Relaxed crystal structures

SrHfO3 (Pnma), relaxed in r2SCAN0:
{"group": "Pnma", "cell": {"a": 5.775, "b": 8.136, "c": 5.747}, "sites": [["Sr", "4c", 0.0262, 0.25, 0.4945], ["Hf", "4a", 0, 0, 0], ["O", "4c", 0.4847, 0.25, 0.5688], ["O", "8d", 0.2175, 0.5361, 0.7173]]}

Sr16Hf15TeO48 (P1), relaxed in r2SCAN0:
{"group": "P1", "cell": {"a": 11.567, "b": 11.546, "c": 11.524, "alpha": 60.04, "beta": 90.01, "gamma": 59.85}, "sites": [["Te", "1a", 0.0148, 0.9908, 0.0047], ["Hf", "1a", -0.0004, -0.0013, 0.5014], ["Hf", "1a", -0.0001, 0.5016, -0.0017], ["Hf", "1a", 0.5004, 0.0014, -0.0007], ["Hf", "1a", 0.5007, 0.499, -0.0003], ["Hf", "1a", 0.4994, 0.001, 0.4997], ["Hf", "1a", -0.0005, 0.5015, 0.4998], ["Hf", "1a", 0.5006, 0.4986, 0.5018], ["Hf", "1a", 0.2526, -0.0015, 0.2528], ["Hf", "1a", 0.7502, -0.0021, 0.7502], ["Hf", "1a", 0.7498, 0.0009, 0.2524], ["Hf", "1a", 0.2529, 0.0006, 0.749], ["Hf", "1a", 0.253, 0.497, 0.2506], ["Hf", "1a", 0.7501, 0.502, 0.7479], ["Hf", "1a", 0.751, 0.4994, 0.2505], ["Hf", "1a", 0.2521, 0.4991, 0.7503], ["Sr", "1a", 0.3888, 0.2496, 0.1217], ["Sr", "1a", 0.8873, 0.254, 0.1232], ["Sr", "1a", 0.3887, 0.2514, 0.6222], ["Sr", "1a", 0.8867, 0.2515, 0.6181], ["Sr", "1a", 0.1357, 0.2503, 0.3769], ["Sr", "1a", 0.6403, 0.248, 0.3793], ["Sr", "1a", 0.1359, 0.2548, 0.8742], ["Sr", "1a", 0.6494, 0.2449, 0.8825], ["Sr", "1a", 0.6158, 0.7482, 0.8788], ["Sr", "1a", 0.11, 0.7483, 0.8772], ["Sr", "1a", 0.612, 0.7507, 0.3764], ["Sr", "1a", 0.1092, 0.752, 0.3798], ["Sr", "1a", 0.8602, 0.7485, 0.6213], ["Sr", "1a", 0.3641, 0.7481, 0.6244], ["Sr", "1a", 0.861, 0.7484, 0.1237], ["Sr", "1a", 0.3732, 0.7446, 0.1262], ["O", "1a", 0.8714, 0.2628, 0.8246], ["O", "1a", 0.1442, 0.7505, 0.1629], ["O", "1a", 0.1344, 0.9535, 0.8871], ["O", "1a", 0.8764, 0.0384, 0.1445], ["O", "1a", 0.8842, 0.9396, 0.9117], ["O", "1a", 0.1333, 0.0294, 0.0857], ["O", "1a", 0.1177, 0.2494, 0.1563], ["O", "1a", 0.6116, 0.2513, 0.1608], ["O", "1a", 0.1149, 0.2501, 0.6596], ["O", "1a", 0.6211, 0.2488, 0.6622], ["O", "1a", 0.3633, 0.2521, 0.3383], ["O", "1a", 0.87, 0.2495, 0.3435], ["O", "1a", 0.3659, 0.25, 0.8421], ["O", "1a", 0.8764, 0.748, 0.8357], ["O", "1a", 0.385, 0.7502, 0.8413], ["O", "1a", 0.883, 0.7507, 0.3416], ["O", "1a", 0.3825, 0.7495, 0.3424], ["O", "1a", 0.6278, 0.7537, 0.659], ["O", "1a", 0.1354, 0.7492, 0.658], ["O", "1a", 0.6306, 0.7498, 0.1575], ["O", "1a", 0.3408, 0.5377, 0.0898], ["O", "1a", 0.8443, 0.5343, 0.0938], ["O", "1a", 0.3411, 0.5343, 0.5905], ["O", "1a", 0.8382, 0.5473, 0.5862], ["O", "1a", 0.0907, 0.5403, 0.1199], ["O", "1a", 0.596, 0.5317, 0.1226], ["O", "1a", 0.0928, 0.5338, 0.6243], ["O", "1a", 0.5901, 0.5386, 0.6209], ["O", "1a", 0.6603, 0.4604, 0.9089], ["O", "1a", 0.1593, 0.4668, 0.9082], ["O", "1a", 0.6567, 0.4662, 0.4064], ["O", "1a", 0.1571, 0.468, 0.4059], ["O", "1a", 0.9079, 0.4656, 0.877], ["O", "1a", 0.4119, 0.4627, 0.8757], ["O", "1a", 0.9079, 0.4653, 0.3777], ["O", "1a", 0.4116, 0.4593, 0.3795], ["O", "1a", 0.1231, 0.9679, 0.3729], ["O", "1a", 0.6221, 0.9649, 0.3765], ["O", "1a", 0.6232, 0.966, 0.874], ["O", "1a", 0.3725, 0.9661, 0.4099], ["O", "1a", 0.8713, 0.9645, 0.4173], ["O", "1a", 0.376, 0.966, 0.9088], ["O", "1a", 0.8732, 0.0357, 0.6235], ["O", "1a", 0.3692, 0.0407, 0.6213], ["O", "1a", 0.3769, 0.0328, 0.127], ["O", "1a", 0.6183, 0.0406, 0.5874], ["O", "1a", 0.123, 0.0339, 0.5947], ["O", "1a", 0.6274, 0.0339, 0.0901]]}

Sr16Hf15PoO48 (P-1), relaxed in r2SCAN0:
{"group": "P-1", "cell": {"a": 11.519, "b": 11.544, "c": 11.547, "alpha": 60.26, "beta": 60.09, "gamma": 60.09}, "sites": [["Sr", "2i", 0.1226, 0.6111, 0.6429], ["Sr", "2i", 0.1273, 0.1132, 0.1375], ["Sr", "2i", 0.1268, 0.1386, 0.6124], ["Sr", "2i", 0.1292, 0.6388, 0.1104], ["Sr", "2i", 0.3677, 0.3883, 0.3604], ["Sr", "2i", 0.3708, 0.3602, 0.8944], ["Sr", "2i", 0.3706, 0.8648, 0.3874], ["Sr", "2i", 0.3726, 0.8895, 0.8607], ["Hf", "1a", 0, 0, 0], ["Hf", "1b", 0, 0, 0.5], ["Hf", "1c", 0, 0.5, 0], ["Hf", "1d", 0.5, 0, 0], ["Hf", "1e", 0.5, 0.5, 0], ["Hf", "1f", 0.5, 0, 0.5], ["Hf", "1g", 0, 0.5, 0.5], ["Hf", "2i", 0.2482, 0.2485, 0.7522], ["Hf", "2i", 0.2481, 0.752, 0.2485], ["Hf", "2i", 0.249, 0.7522, 0.7507], ["Hf", "2i", 0.2502, 0.2492, 0.2507], ["Po", "1h", 0.5, 0.5, 0.5], ["O", "2i", 0.0877, 0.379, 0.8722], ["O", "2i", 0.0885, 0.8678, 0.8833], ["O", "2i", 0.0893, 0.8885, 0.3623], ["O", "2i", 0.0939, 0.367, 0.3828], ["O", "2i", 0.1229, 0.6263, 0.3393], ["O", "2i", 0.1257, 0.1229, 0.8397], ["O", "2i", 0.1264, 0.3425, 0.124], ["O", "2i", 0.129, 0.8402, 0.6209], ["O", "2i", 0.1572, 0.0928, 0.374], ["O", "2i", 0.1592, 0.3763, 0.5912], ["O", "2i", 0.1598, 0.5909, 0.87], ["O", "2i", 0.1606, 0.8736, 0.0881], ["O", "2i", 0.3252, 0.6332, 0.4139], ["O", "2i", 0.3381, 0.913, 0.6301], ["O", "2i", 0.3393, 0.1217, 0.9115], ["O", "2i", 0.3427, 0.4069, 0.1265], ["O", "2i", 0.3665, 0.3734, 0.6748], ["O", "2i", 0.3694, 0.6597, 0.8812], ["O", "2i", 0.3744, 0.1574, 0.3758], ["O", "2i", 0.3765, 0.8734, 0.159], ["O", "2i", 0.407, 0.1314, 0.1188], ["O", "2i", 0.4093, 0.1198, 0.6308], ["O", "2i", 0.4087, 0.6148, 0.1355], ["O", "2i", 0.4146, 0.6435, 0.6169]]}

Sr16Hf15TeO48 (P1), relaxed in r2SCAN0:
{"group": "P1", "cell": {"a": 11.563, "b": 9.984, "c": 11.524, "alpha": 54.73, "beta": 90.03, "gamma": 89.91}, "sites": [["Te", "1a", 0.0092, 0.9908, 0.0035], ["Hf", "1a", -0.0018, 0.0005, 0.5005], ["Hf", "1a", 0.5006, 0.0018, -0.0008], ["Hf", "1a", 0.4994, 0.0004, 0.4998], ["Hf", "1a", 0.2519, -0.0011, 0.2521], ["Hf", "1a", 0.7493, -0.0027, 0.7501], ["Hf", "1a", 0.7489, 0.0013, 0.2521], ["Hf", "1a", 0.2524, 0.002, 0.7482], ["Hf", "1a", 0.0015, 0.5036, 0.7462], ["Hf", "1a", 0.001, 0.4989, 0.2491], ["Hf", "1a", 0.5002, 0.4989, 0.7507], ["Hf", "1a", 0.5, 0.4983, 0.2509], ["Hf", "1a", 0.2506, 0.5019, -0.0018], ["Hf", "1a", 0.7493, 0.4999, -0.0014], ["Hf", "1a", 0.2493, 0.5014, 0.4999], ["Hf", "1a", 0.75, 0.4997, 0.501], ["Sr", "1a", 0.0137, 0.2527, 0.1225], ["Sr", "1a", 0.513, 0.2507, 0.1218], ["Sr", "1a", 0.0121, 0.2541, 0.6164], ["Sr", "1a", 0.5141, 0.2506, 0.6228], ["Sr", "1a", 0.262, 0.2503, 0.3762], ["Sr", "1a", 0.762, 0.2489, 0.3789], ["Sr", "1a", 0.263, 0.255, 0.8748], ["Sr", "1a", 0.7704, 0.2462, 0.8811], ["Sr", "1a", 0.9842, 0.7469, 0.8773], ["Sr", "1a", 0.4891, 0.75, 0.8777], ["Sr", "1a", 0.983, 0.7555, 0.3775], ["Sr", "1a", 0.4887, 0.7483, 0.3774], ["Sr", "1a", 0.7341, 0.7484, 0.6209], ["Sr", "1a", 0.2371, 0.7491, 0.6234], ["Sr", "1a", 0.7343, 0.7472, 0.1243], ["Sr", "1a", 0.2456, 0.7468, 0.1251], ["O", "1a", 1.004, 0.2655, 0.8231], ["O", "1a", 0.1104, 0.9526, 0.887], ["O", "1a", 0.8547, 0.938, 0.9121], ["O", "1a", 0.0179, 0.7523, 0.1606], ["O", "1a", 0.8949, 0.0343, 0.1463], ["O", "1a", 0.1474, 0.028, 0.0865], ["O", "1a", 0.2409, 0.25, 0.1547], ["O", "1a", 0.738, 0.2517, 0.1607], ["O", "1a", 0.2391, 0.2507, 0.6605], ["O", "1a", 0.7457, 0.2493, 0.661], ["O", "1a", 0.4907, 0.25, 0.3402], ["O", "1a", 0.9925, 0.253, 0.3404], ["O", "1a", 0.4899, 0.25, 0.8409], ["O", "1a", 0.7502, 0.7474, 0.8351], ["O", "1a", 0.2596, 0.752, 0.8408], ["O", "1a", 0.7528, 0.7501, 0.3433], ["O", "1a", 0.2613, 0.751, 0.3406], ["O", "1a", 0.5054, 0.7498, 0.659], ["O", "1a", 0.0083, 0.7547, 0.6569], ["O", "1a", 0.505, 0.7499, 0.1578], ["O", "1a", 0.1099, 0.5355, 0.0912], ["O", "1a", 0.61, 0.5373, 0.0914], ["O", "1a", 0.111, 0.55, 0.5834], ["O", "1a", 0.6083, 0.5338, 0.5918], ["O", "1a", 0.3598, 0.5331, 0.1236], ["O", "1a", 0.8614, 0.5395, 0.1184], ["O", "1a", 0.3587, 0.5337, 0.6244], ["O", "1a", 0.8593, 0.5403, 0.6197], ["O", "1a", 0.8911, 0.463, 0.9079], ["O", "1a", 0.3916, 0.4648, 0.9087], ["O", "1a", 0.8901, 0.4716, 0.4029], ["O", "1a", 0.3901, 0.4644, 0.4082], ["O", "1a", 0.6413, 0.4587, 0.8783], ["O", "1a", 0.1423, 0.4718, 0.8725], ["O", "1a", 0.6401, 0.4629, 0.3785], ["O", "1a", 0.1408, 0.4632, 0.3774], ["O", "1a", 0.1066, 0.9701, 0.3716], ["O", "1a", 0.6038, 0.9643, 0.3767], ["O", "1a", 0.6067, 0.9667, 0.874], ["O", "1a", 0.3549, 0.9671, 0.4098], ["O", "1a", 0.8526, 0.9659, 0.4166], ["O", "1a", 0.3587, 0.9667, 0.9083], ["O", "1a", 0.8903, 0.0394, 0.6215], ["O", "1a", 0.3895, 0.0388, 0.6225], ["O", "1a", 0.3931, 0.0353, 0.1255], ["O", "1a", 0.6384, 0.0384, 0.5887], ["O", "1a", 0.1395, 0.0376, 0.5926], ["O", "1a", 0.644, 0.0356, 0.089]]}

Sr16AuHf15O48 (P-1), relaxed in r2SCAN:
{"group": "P-1", "cell": {"a": 11.56, "b": 11.559, "c": 11.508, "alpha": 60.24, "beta": 90.02, "gamma": 59.99}, "sites": [["Au", "1a", 0, 0, 0], ["Hf", "1b", 0, 0, 0.5], ["Hf", "1c", 0, 0.5, 0], ["Hf", "1d", 0.5, 0, 0], ["Hf", "1e", 0.5, 0.5, 0], ["Hf", "1f", 0.5, 0, 0.5], ["Hf", "1g", 0, 0.5, 0.5], ["Hf", "1h", 0.5, 0.5, 0.5], ["Hf", "2i", 0.2506, -0.002, 0.2513], ["Hf", "2i", 0.7513, -0.0025, 0.2509], ["Hf", "2i", 0.2529, 0.4933, 0.2541], ["Hf", "2i", 0.7497, 0.5, 0.2499], ["Sr", "2i", 0.3887, 0.2505, 0.1197], ["Sr", "2i", 0.8869, 0.2513, 0.1178], ["Sr", "2i", 0.3889, 0.2503, 0.624], ["Sr", "2i", 0.8869, 0.2485, 0.6253], ["Sr", "2i", 0.1351, 0.251, 0.376], ["Sr", "2i", 0.6393, 0.2505, 0.3758], ["Sr", "2i", 0.135, 0.2504, 0.878], ["Sr", "2i", 0.6457, 0.2467, 0.8812], ["O", "2i", 0.8579, 0.2659, 0.83], ["O", "2i", 0.1246, 0.9642, 0.8797], ["O", "2i", 0.8797, 0.9648, 0.9106], ["O", "2i", 0.1164, 0.2485, 0.1564], ["O", "2i", 0.6237, 0.2484, 0.1562], ["O", "2i", 0.1141, 0.2505, 0.661], ["O", "2i", 0.6203, 0.2506, 0.6616], ["O", "2i", 0.3682, 0.2453, 0.3402], ["O", "2i", 0.8683, 0.2498, 0.3395], ["O", "2i", 0.3661, 0.2499, 0.8425], ["O", "2i", 0.3434, 0.5268, 0.0935], ["O", "2i", 0.8401, 0.5347, 0.09], ["O", "2i", 0.3398, 0.536, 0.5897], ["O", "2i", 0.8372, 0.5449, 0.5858], ["O", "2i", 0.0913, 0.5307, 0.1277], ["O", "2i", 0.5882, 0.5366, 0.125], ["O", "2i", 0.0909, 0.5354, 0.6241], ["O", "2i", 0.586, 0.5453, 0.618], ["O", "2i", 0.1286, 0.9624, 0.3786], ["O", "2i", 0.6286, 0.9638, 0.3764], ["O", "2i", 0.6273, 0.9657, 0.8763], ["O", "2i", 0.3777, 0.9613, 0.4092], ["O", "2i", 0.8779, 0.9633, 0.4085], ["O", "2i", 0.3769, 0.9643, 0.9085]]}
